Relaxed surfaces of Al3SbTe3 (Pmm2)

Miller indices refer to the conventional cell with roughly a = 4.2 Å, b = 8.4 Å, c = 6.0 Å. A slab's termination, or an adsorbate's site, needn't be the most stable one. Unless it was free, the lattice is the bulk crystal's, which may come from another functional.

A (120) slab (24 Al, 8 Sb and 24 Te atoms), relaxed in r2SCAN+rVV10:
56
Lattice="6.0868 0 0 0 23.9667 0 0 0 26.2633" pbc="T T F"
Te 2.113 1.387 8.185
Te 4.448 16.474 8.339
Te 1.526 19.436 8.328
Sb 4.692 22.364 8.285
Al 5.69 0.793 8.447
Sb 3.919 9.852 8.534
Te 1.248 13.115 8.482
Te 4.654 5.146 8.595
Te 1.781 7.899 8.778
Al 4.244 2.707 9.161
Al 3.036 14.67 9.37
Al 3.07 18.076 9.83
Al 0.194 20.994 9.859
Al 3.183 23.696 9.986
Al 2.641 11.622 10.092
Al 5.854 8.973 10.226
Al 3.042 6.121 10.334
Te 1.4 16.434 11.294
Te 4.27 13.352 11.36
Sb 4.595 19.595 11.424
Te 4.484 1.552 11.606
Te 1.378 4.457 11.622
Te 1.422 22.576 11.648
Te 1.064 10.554 11.939
Sb 4.515 7.54 11.985
Al 2.811 14.912 12.941
Al 6.085 18.044 12.904
Al 3.003 20.965 13.041
Al 3.003 3.023 13.222
Al 2.811 9.076 13.322
Al 6.085 5.944 13.359
Te 1.064 13.434 14.324
Sb 4.515 16.448 14.278
Te 1.422 1.412 14.616
Te 1.378 19.531 14.642
Te 4.484 22.436 14.658
Sb 4.595 4.393 14.839
Te 4.27 10.636 14.903
Te 1.4 7.554 14.969
Al 3.042 17.867 15.929
Al 5.854 15.015 16.038
Al 2.641 12.367 16.172
Al 3.183 0.292 16.277
Al 0.194 2.994 16.404
Al 3.07 5.912 16.434
Al 3.036 9.318 16.893
Al 4.244 21.281 17.103
Te 1.781 16.089 17.486
Sb 3.919 14.136 17.729
Te 4.654 18.842 17.669
Te 1.248 10.873 17.781
Al 5.69 23.195 17.816
Te 1.526 4.552 17.935
Te 4.448 7.514 17.924
Sb 4.692 1.624 17.979
Te 2.113 22.601 18.079

A (120) slab (24 Al, 8 Sb and 24 Te atoms), relaxed in r2SCAN+rVV10:
56
Lattice="6.0868 0 0 0 23.9667 0 0 0 26.3865" pbc="T T F"
Te 4.373 20.371 8.325
Te 4.425 7.715 8.354
Te 1.462 10.701 8.403
Sb 4.549 13.709 8.421
Sb 4.734 1.372 8.5
Te 1.48 4.164 8.5
Al 3.759 22.915 8.496
Te 1.838 16.864 8.732
Te 1.284 22.334 8.96
Al 3.256 5.74 9.354
Al 5.79 15.764 9.387
Al 2.933 9.203 9.871
Al 2.922 2.63 10.031
Al 0.027 12.163 9.967
Al 2.966 14.929 10.147
Al 5.989 0.061 10.407
Al 2.944 20.876 10.408
Te 1.358 7.453 11.32
Te 4.448 4.459 11.379
Sb 4.547 10.601 11.491
Te 1.326 19.277 11.737
Te 1.371 13.598 11.817
Te 4.565 16.331 11.754
Te 1.389 1.558 11.97
Sb 4.494 22.438 11.975
Al 2.929 6.016 12.914
Al 0.019 9.076 12.964
Al 3.07 12.027 13.135
Al 3.07 17.942 13.252
Al 0.019 20.893 13.423
Al 2.929 23.953 13.473
Te 1.389 4.445 14.417
Sb 4.494 7.531 14.411
Te 1.326 10.692 14.65
Te 4.565 13.638 14.632
Te 1.371 16.371 14.57
Sb 4.547 19.368 14.896
Te 4.448 1.543 15.007
Te 1.358 22.516 15.066
Al 5.989 5.941 15.979
Al 2.944 9.093 15.978
Al 2.966 15.04 16.24
Al 2.922 3.373 16.355
Al 0.027 17.806 16.419
Al 2.933 20.766 16.516
Al 3.256 0.263 17.032
Al 5.79 14.205 17
Te 1.284 7.635 17.426
Te 1.838 13.105 17.654
Te 1.48 1.839 17.886
Sb 4.734 4.63 17.887
Al 3.759 7.054 17.891
Sb 4.549 16.26 17.965
Te 1.462 19.268 17.984
Te 4.425 22.254 18.032
Te 4.373 9.598 18.062

A (111) slab (12 Al, 4 Sb and 12 Te atoms), relaxed in r2SCAN+rVV10 with the first 10 atoms held:
28
Lattice="7.414 0 0 2.4168 9.1654 0 0 0 26.4748" pbc="T T F"
Al 3.704 2.044 11.315
Sb 7.351 8.842 11.27
Te 1.141 1.794 12.072
Te 4.974 3.59 12.903
Al 3.704 5.806 12.857
Te 8.555 5.452 13.571
Al 7.443 7.84 13.714
Al 1.287 0.726 14.531
Sb 4.934 7.524 14.485
Te 6.138 0.476 15.288
Te 6.061 8.163 7.141
Sb 7.227 0.784 7.867
Al 2.397 1.03 7.932
Al 6.245 3.03 8.773
Te 3.587 3.186 8.864
Te 7.555 5.067 9.39
Al 6.075 7.205 9.563
Al 0.031 0.003 10.421
Te 3.572 6.767 10.358
Al 1.328 4.884 16.132
Te 2.36 2.385 16.288
Te 6.183 4.323 16.574
Al 4.849 6.7 17.087
Al 7.499 2.38 17.666
Al 8.573 8.348 17.825
Sb 2.494 6.081 18.11
Te 6.095 8.374 18.54
Te 7.121 0.902 19.592

A (100) slab (24 Al, 8 Sb and 24 Te atoms), relaxed in r2SCAN+rVV10:
56
Lattice="6.0868 0 0 0 16.9621 0 0 0 31.212" pbc="T T F"
Te 1.415 2.252 6.991
Te 1.415 14.71 6.991
Al 0.421 0 7.543
Te 4.446 4.334 8.828
Te 4.446 12.628 8.828
Sb 4.72 8.481 9.034
Sb 4.426 0 9.15
Al 2.922 2.239 9.095
Al 2.922 14.723 9.095
Al 3.409 6.365 9.868
Al 3.409 10.597 9.868
Al 6.07 0 11.244
Te 1.349 2.272 11.289
Al 6.03 8.481 11.337
Te 1.349 14.69 11.289
Te 1.349 6.22 11.501
Te 1.349 10.742 11.501
Sb 4.514 0 13.394
Al 2.996 2.196 13.377
Te 4.531 4.259 13.414
Te 4.531 12.703 13.414
Al 2.996 14.766 13.377
Al 2.995 6.296 13.622
Sb 4.53 8.481 13.551
Al 2.995 10.666 13.622
Al 0 0 15.52
Te 1.354 2.264 15.496
Te 1.354 14.699 15.496
Te 1.354 6.217 15.716
Al 0 8.481 15.692
Te 1.354 10.745 15.716
Al 2.995 2.185 17.59
Al 2.995 14.777 17.59
Sb 4.53 0 17.661
Te 4.531 4.222 17.798
Al 2.996 6.285 17.835
Sb 4.514 8.481 17.818
Al 2.996 10.677 17.835
Te 4.531 12.74 17.798
Te 1.349 2.261 19.711
Te 1.349 14.701 19.711
Al 6.03 0 19.875
Te 1.349 6.209 19.923
Te 1.349 10.753 19.923
Al 6.07 8.481 19.968
Al 3.409 2.116 21.343
Al 3.409 14.846 21.343
Al 2.922 6.242 22.117
Sb 4.426 8.481 22.062
Al 2.922 10.72 22.117
Sb 4.72 0 22.178
Te 4.446 4.147 22.384
Te 4.446 12.815 22.384
Al 0.421 8.481 23.669
Te 1.415 6.229 24.221
Te 1.415 10.733 24.221

A (001) slab (18 Al, 6 Sb and 18 Te atoms), relaxed in r2SCAN+rVV10 with the first 20 atoms held:
42
Lattice="8.466 0 0 0 8.481 0 0 0 31.0051" pbc="T T F"
Sb 2.116 0 11.642
Sb 6.349 0 11.642
Te 2.116 4.241 11.691
Te 6.349 4.241 11.691
Al 0 0 13.227
Al 4.233 0 13.227
Te 0 2.264 14.581
Te 4.233 2.264 14.581
Te 0 6.217 14.581
Te 4.233 6.217 14.581
Al 2.116 2.207 16.231
Al 6.349 2.207 16.231
Al 2.116 6.274 16.231
Al 6.349 6.274 16.231
Sb 2.116 0 17.729
Sb 6.349 0 17.729
Te 2.116 4.241 17.778
Te 6.349 4.241 17.778
Al 0 0 19.314
Al 4.233 0 19.314
Al 0.82 0 7.575
Al 3.224 0 8.194
Te 4.281 2.335 8.44
Te 4.281 6.147 8.44
Te 8.418 2.312 8.454
Te 8.418 6.17 8.454
Al 2.089 2.238 10.118
Al 2.089 6.243 10.118
Al 6.353 2.209 10.163
Al 6.353 6.272 10.163
Te 0 2.34 20.475
Te 0 6.141 20.475
Te 4.233 2.184 20.818
Te 4.233 6.297 20.818
Al 1.945 2.021 22.31
Al 6.521 2.021 22.31
Al 1.945 6.461 22.31
Al 6.521 6.461 22.31
Te 1.912 4.241 23.745
Te 6.554 4.241 23.745
Sb 1.443 0 23.974
Sb 7.024 0 23.974
